Relaxed point defects in Sc3Ti3C4 (P-3m1)

Each is one defect in a periodic cell, named by the atoms that it adds and removes. Nearby atoms may have rearranged, and its site needn't be the most stable one. Unless it was free, the lattice is the bulk crystal's, which may come from another functional.

O in place of one C atom (C47OSc36Ti36), relaxed in r2SCAN:
120
Lattice="0 0 -15.7875 9.5452 5.5109 -15.7875 9.5452 -5.5109 15.7875" pbc="T T T"
Sc 8.009 4.624 -25.046
Sc 9.548 3.737 -22.315
Ti 6.368 3.676 -22.029
C 6.367 1.898 -20.997
C 12.729 1.898 -20.997
C 7.907 4.565 -20.998
Ti 4.865 2.809 -19.669
Ti 7.871 2.808 -19.671
Ti 11.224 2.808 -19.671
C 1.636 0.944 -18.486
C 4.714 0.957 -18.514
C 8.02 0.955 -18.514
C 11.076 0.955 -18.514
C 14.382 0.957 -18.514
C 9.548 3.626 -18.487
C 6.376 3.681 -18.481
Ti 3.188 1.84 -17.492
Ti 9.548 1.835 -17.492
Sc 6.368 1.795 -17.165
Sc 12.728 1.794 -17.165
Sc 7.988 4.612 -17.184
O 0.002 0.001 -15.787
C 6.366 0.001 -15.787
C 12.729 0.001 -15.787
Sc 1.561 0.901 -14.389
Sc 4.812 0.896 -14.408
Sc 7.917 0.899 -14.408
Sc 11.177 0.899 -14.408
Sc 14.282 0.896 -14.408
Sc 9.546 3.71 -14.389
Ti 6.362 3.673 -14.082
C 3.173 1.832 -13.092
C 9.547 1.849 -13.092
C 6.364 1.91 -13.059
C 12.729 1.91 -13.059
C 7.913 4.569 -13.087
Ti 3.182 0.101 -11.903
Ti 9.547 0.104 -11.905
Ti 15.912 0.101 -11.902
Ti 4.684 2.704 -11.905
Ti 8.043 2.708 -11.902
Ti 11.05 2.708 -11.903
Ti 0.001 0.001 -11.83
Ti 6.365 0.001 -11.821
Ti 12.729 0.001 -11.821
C 1.643 0.948 -10.575
C 4.722 0.949 -10.576
C 8.007 0.949 -10.577
C 11.086 0.949 -10.576
C 14.371 0.949 -10.577
C 9.546 3.617 -10.575
Ti 3.182 1.837 -9.544
Ti 9.547 1.839 -9.544
Sc 1.539 -0.887 -9.259
Sc 4.828 -0.887 -9.259
Sc 7.903 -0.887 -9.26
Sc 11.191 -0.886 -9.259
Sc 14.266 -0.887 -9.26
Sc 6.365 1.776 -9.26
Sc 12.729 1.776 -9.26
C 0.002 0.001 -7.893
C 6.366 0.001 -7.893
C 12.729 0.001 -7.893
Sc 6.366 -1.774 -6.526
Sc 12.73 -1.774 -6.526
Sc 1.54 0.889 -6.527
Sc 4.829 0.89 -6.526
Sc 7.904 0.889 -6.527
Sc 11.192 0.889 -6.526
Sc 14.267 0.889 -6.527
Ti 3.183 -1.834 -6.242
Ti 9.548 -1.837 -6.242
C 9.548 -3.614 -5.211
C 1.644 -0.946 -5.211
C 4.723 -0.947 -5.21
C 8.009 -0.947 -5.21
C 11.087 -0.947 -5.21
C 14.372 -0.946 -5.209
Ti 0.003 0.001 -3.956
Ti 6.366 0.002 -3.965
Ti 12.73 0.002 -3.965
Ti 4.686 -2.702 -3.882
Ti 8.044 -2.705 -3.884
Ti 11.051 -2.705 -3.883
Ti 3.183 -0.099 -3.883
Ti 9.548 -0.102 -3.882
Ti 15.913 -0.098 -3.883
C 7.915 -4.566 -2.699
C 6.365 -1.907 -2.727
C 12.731 -1.907 -2.726
C 3.174 -1.83 -2.694
C 9.548 -1.847 -2.694
Ti 6.363 -3.67 -1.704
Sc 9.548 -3.708 -1.397
Sc 1.563 -0.9 -1.397
Sc 4.813 -0.894 -1.378
Sc 7.918 -0.896 -1.378
Sc 11.178 -0.896 -1.378
Sc 14.283 -0.893 -1.378
Sc 7.986 -4.61 1.398
Sc 6.367 -1.792 1.379
Sc 12.727 -1.792 1.379
Ti 3.186 -1.838 1.706
Ti 9.547 -1.832 1.706
C 6.375 -3.679 2.696
C 9.546 -3.624 2.701
C 4.712 -0.954 2.728
C 8.019 -0.953 2.728
C 11.075 -0.953 2.728
C 14.381 -0.954 2.728
C 1.635 -0.942 2.701
Ti 4.864 -2.806 3.883
Ti 7.87 -2.806 3.885
Ti 11.223 -2.806 3.885
C 7.905 -4.563 5.213
C 6.365 -1.896 5.211
C 12.728 -1.896 5.211
Ti 6.366 -3.674 6.243
Sc 9.547 -3.735 6.529
Sc 8.01 -4.622 9.26
